Relaxed surfaces of Au2BaSiTe4 (I222)

Miller indices refer to the conventional cell with roughly a = 7.3 Å, b = 8.0 Å, c = 8.7 Å. A slab's termination, or an adsorbate's site, needn't be the most stable one. Unless it was free, the lattice is the bulk crystal's, which may come from another functional.

A (010) slab (6 Au, 3 Ba, 3 Si and 12 Te atoms), relaxed in r2SCAN+rVV10:
24
Lattice="7.1722 0 0 0 8.7394 0 0 0 27.0837" pbc="T T F"
Te 1.355 1.567 7.799
Te 5.817 7.172 7.799
Si 0 0 9.248
Au 3.507 1.479 9.269
Au 3.665 7.26 9.269
Ba 0 4.37 9.64
Te 5.642 1.371 10.771
Te 1.531 7.369 10.771
Te 2.156 2.892 12.065
Te 5.016 5.847 12.065
Ba 3.586 0 13.542
Au 0 2.889 13.542
Si 3.586 4.37 13.542
Au 0 5.85 13.542
Te 5.016 2.892 15.019
Te 2.156 5.847 15.019
Te 1.531 1.371 16.313
Te 5.642 7.369 16.313
Ba 0 4.37 17.444
Si 0 0 17.836
Au 3.665 1.479 17.815
Au 3.507 7.26 17.815
Te 5.817 1.567 19.285
Te 1.355 7.172 19.285

A (031) slab (10 Au, 5 Ba, 5 Si and 20 Te atoms), relaxed in r2SCAN+rVV10 with the first 17 atoms held:
40
Lattice="7.1722 0 0 -3.5861 13.7473 0 0 0 30.0623" pbc="T T F"
Si 0 12.074 12.399
Au 3.586 10.678 12.84
Te 1.441 4.667 13.164
Te 2.145 0.157 13.396
Ba 0 7.908 13.715
Te 5.731 1.911 14.035
Te 1.441 11.149 14.266
Au 3.586 5.137 14.59
Si 0 3.741 15.031
Au 3.586 2.344 15.472
Te -2.145 10.08 15.796
Te -1.441 5.571 16.028
Ba 3.586 13.321 16.347
Te 2.145 7.324 16.667
Te 1.441 2.815 16.898
Au 0 10.551 17.222
Si 3.586 9.155 17.663
Te 4.924 7.782 7.786
Te 2.352 4.554 8.585
Au -0.05 7.946 9.201
Ba 3.392 10.686 9.281
Si 3.669 6.477 9.568
Au 0.181 5.072 9.944
Te 1.35 13.194 10.49
Te 2.047 8.06 10.759
Ba 3.577 2.668 11.413
Te 5.266 5.694 11.389
Te -1.369 10.156 11.462
Au 3.569 13.497 11.923
Au -0.03 7.748 18.073
Te 5.112 1.944 18.345
Te 2.142 10.965 18.652
Ba 3.59 4.99 18.882
Te -1.401 12.974 19.126
Te -2.144 8.234 19.52
Au 0.063 2.493 19.804
Si 3.606 1.024 20.22
Au 3.548 13.394 20.429
Te 2.2 2.867 21.262
Te 5.116 0.155 21.986
